Relaxed crystal structures

ZrNbSn (I4/mmm), relaxed in PBEsol:
{"group": "I4/mmm", "cell": {"a": 4.009, "c": 15.407}, "sites": [["Zr", "4e", 0, 0, 0.1728], ["Nb", "4c", 0, 0.5, 0], ["Sn", "4e", 0, 0, 0.363]]}
